Relaxed structures from a DFT study of one Zr atom on free-standing monolayer 1H-MoS2 with O in place of one S of the upper face

They can include metastable forms and reference structures, such as a clean host or a free molecule. Learned potentials proposed many of the starting structures, and made any amorphous part.

A slab (Mo27OS53Zr, net moment 2 μB), relaxed in r2SCAN+rVV10:
82
Lattice="14.2758 8.2421 0 -14.2758 8.2421 0 0 0 17" pbc="T T F"
S -13.732 8.169 5.365
Zr -0.302 0.924 7.164
S 11.603 8.012 7.524
S -1.643 3.032 8.026
S 1.552 2.659 8.145
S -0.005 5.587 8.239
S -11.056 8.19 8.249
S -6.322 5.45 8.343
S 3.163 5.491 8.273
S 6.329 5.5 8.315
S 9.484 5.537 8.279
S -3.219 5.625 8.278
S -7.906 8.224 8.301
S -4.764 8.273 8.32
S -1.589 8.296 8.308
S 1.584 8.266 8.314
S -9.502 10.959 8.264
S -6.344 10.999 8.289
S -3.157 11.02 8.293
S 0.031 10.997 8.322
S 3.191 10.981 8.342
S -1.459 13.72 8.253
S 1.619 13.714 8.284
S 4.793 13.7 8.32
S 4.737 8.241 8.354
S 7.88 8.247 8.412
S 9.655 10.787 8.383
S 6.369 10.951 8.384
O 0.08 16.392 8.864
Mo 11.572 9.425 9.345
Mo 0.018 3.69 9.691
Mo 11.172 6.475 9.69
Mo 3.144 3.609 9.772
Mo -3.163 3.837 9.83
Mo 1.571 6.406 9.834
Mo -1.601 6.454 9.844
Mo -12.64 9.027 9.763
Mo -9.513 9.131 9.84
Mo -7.949 11.891 9.838
Mo -4.754 11.936 9.832
Mo -1.56 11.934 9.849
Mo 0.105 14.652 9.822
Mo -7.915 6.403 9.872
Mo -4.764 6.448 9.89
Mo 4.722 6.38 9.87
Mo 7.893 6.406 9.905
Mo 3.147 9.15 9.899
Mo -6.347 9.18 9.862
Mo -3.172 9.2 9.868
Mo -0.001 9.175 9.876
Mo 1.609 11.914 9.89
Mo 4.772 11.893 9.904
Mo 7.961 11.881 9.929
Mo 3.193 14.637 9.853
Mo 6.279 9.129 9.966
Mo 9.264 9.098 10.123
S -1.575 2.565 11.066
S 1.524 2.624 11.272
S -0.013 5.431 11.347
S 9.607 5.546 11.339
S 11.143 8.235 11.309
S -1.529 13.858 11.323
S 4.713 2.733 11.366
S 3.124 5.409 11.375
S 6.302 5.44 11.424
S -9.505 5.501 11.433
S -6.347 5.497 11.445
S -11.13 8.223 11.4
S 1.556 8.212 11.431
S -7.933 8.251 11.415
S -4.764 8.291 11.432
S -1.592 8.269 11.423
S -6.344 11.024 11.399
S -3.171 11.049 11.407
S -0.003 11.014 11.43
S 1.603 13.775 11.438
S -4.731 2.83 11.511
S -3.157 5.563 11.456
S 4.671 8.185 11.472
S 3.17 10.988 11.458
S 6.344 10.998 11.482
S 7.743 8.122 11.635

A slab (Mo27OS53Zr), relaxed in r2SCAN+rVV10:
82
Lattice="14.2758 8.2421 0 -14.2758 8.2421 0 0 0 17" pbc="T T F"
S -13.927 8.041 6.695
S 1.63 2.714 7.01
S -9.418 5.438 7.028
S -3.157 5.775 6.967
S 7.695 8.087 6.966
S -10.923 8.181 6.964
S -7.855 8.225 7.042
S -9.5 10.948 7.037
S 3.225 10.932 7.041
S 0.044 10.995 7.037
S 1.729 13.612 6.963
S -1.536 13.715 7.009
S -4.765 2.75 7.082
S -1.615 2.864 7.06
S 6.28 5.416 7.052
S -6.297 5.496 7.078
S 0.009 5.528 7.056
S 3.152 5.46 7.053
S 1.583 8.237 7.051
S 4.689 8.185 7.061
S 10.988 8.208 7.059
S -4.744 8.33 7.062
S -1.551 8.336 7.053
S 6.366 10.947 7.078
S -6.342 10.994 7.051
S -3.153 11.023 7.053
S -4.783 13.712 7.055
Zr -1.045 0.603 8.492
Mo -11.011 6.357 8.547
Mo -12.515 9.041 8.481
Mo 0.188 14.559 8.481
Mo -3.176 1.832 8.641
Mo 3.179 3.607 8.591
Mo -6.361 3.671 8.64
Mo 0.072 3.676 8.585
Mo -3.159 4.196 8.641
Mo 7.832 6.329 8.621
Mo -7.879 6.404 8.61
Mo 1.585 6.413 8.612
Mo 4.716 6.352 8.622
Mo -4.74 6.528 8.635
Mo -1.565 6.535 8.622
Mo 9.061 8.878 8.64
Mo -9.447 9.111 8.588
Mo 3.153 9.126 8.62
Mo 6.252 9.083 8.633
Mo -6.327 9.19 8.621
Mo -3.143 9.223 8.622
Mo 0.032 9.198 8.613
Mo -7.949 11.857 8.613
Mo -4.762 11.905 8.612
Mo -1.535 11.927 8.59
Mo 1.662 11.867 8.588
Mo 4.79 11.863 8.61
Mo -3.148 14.583 8.584
O -13.899 8.024 9.65
S 1.601 2.619 10.1
S -9.473 5.469 10.148
S -11.03 8.173 10.121
S 11.02 8.183 10.15
S 1.682 13.707 10.121
S -1.468 13.788 10.099
S -1.578 2.847 10.15
S 3.14 5.431 10.167
S 6.279 5.405 10.187
S -6.321 5.512 10.18
S 0.019 5.498 10.156
S -7.892 8.23 10.174
S 1.577 8.235 10.182
S 4.677 8.18 10.192
S -4.746 8.343 10.193
S -1.542 8.344 10.188
S -9.525 10.93 10.159
S -6.343 11.001 10.182
S -3.134 11.049 10.167
S 0.047 11.026 10.158
S 3.203 10.961 10.174
S 6.341 10.959 10.18
S 9.507 10.993 10.211
S -4.752 13.718 10.155
S -3.147 5.784 10.305
S 7.692 8.074 10.304

A slab (Mo27OS53Zr, net moment 2 μB), relaxed in r2SCAN+rVV10:
82
Lattice="14.2758 8.2421 0 -14.2758 8.2421 0 0 0 17" pbc="T T F"
S 13.632 8.596 5.663
Zr 0.644 16.11 7.329
S -1.543 2.678 8.188
S 1.55 2.691 8.189
S 4.759 2.752 8.195
S -6.34 5.486 8.198
S -3.158 5.463 8.199
S 0.001 5.475 8.199
S 3.17 5.474 8.197
S 6.353 5.493 8.198
S -7.938 8.243 8.198
S -4.752 8.231 8.199
S -1.584 8.23 8.198
S 1.589 8.231 8.197
S 4.768 8.237 8.198
S 7.963 8.24 8.199
S 11.181 8.234 8.188
S -11.166 8.27 8.192
S -6.337 10.987 8.198
S -3.16 10.996 8.197
S -0.007 10.981 8.195
S 3.165 10.989 8.197
S 6.351 10.984 8.198
S 9.539 10.973 8.196
S -4.745 13.74 8.199
S 4.746 13.74 8.198
S -1.559 13.791 8.189
S 1.528 13.772 8.191
Mo -7.938 6.409 9.75
Mo 12.839 9.067 9.695
Mo -9.535 9.168 9.747
Mo 3.175 9.156 9.75
Mo 1.566 11.91 9.746
Mo 4.754 11.906 9.75
Mo 1.489 0.921 9.796
Mo -3.144 3.62 9.754
Mo 0.007 3.631 9.752
Mo 3.162 3.639 9.753
Mo -4.748 6.393 9.753
Mo -1.581 6.394 9.753
Mo 1.588 6.396 9.753
Mo 4.76 6.401 9.751
Mo 7.944 6.408 9.753
Mo 9.565 9.149 9.754
Mo -6.345 9.151 9.75
Mo -3.167 9.156 9.751
Mo 0.001 9.152 9.751
Mo 6.362 9.152 9.752
Mo -7.929 11.901 9.752
Mo -4.748 11.905 9.753
Mo -1.574 11.92 9.753
Mo 7.943 11.895 9.752
Mo -3.145 14.658 9.752
Mo -0.056 14.73 9.795
Mo 3.15 14.662 9.753
O 0.012 16.474 10.853
S -1.546 2.647 11.295
S 1.566 2.73 11.337
S -6.343 5.488 11.305
S -3.158 5.461 11.307
S 0 5.475 11.307
S 3.174 5.478 11.306
S 6.351 5.492 11.307
S -11.145 8.229 11.316
S -7.947 8.245 11.303
S -4.754 8.232 11.305
S -1.584 8.233 11.307
S 1.59 8.234 11.306
S 4.766 8.238 11.304
S 7.963 8.241 11.307
S 11.208 8.251 11.295
S -9.52 10.979 11.306
S -6.339 10.985 11.307
S -3.16 10.991 11.307
S 0.004 10.992 11.306
S 3.158 10.996 11.302
S 6.348 10.986 11.305
S 9.54 10.972 11.307
S -4.745 13.741 11.307
S 4.743 13.742 11.302
S -1.585 13.759 11.336
S 1.573 13.774 11.315
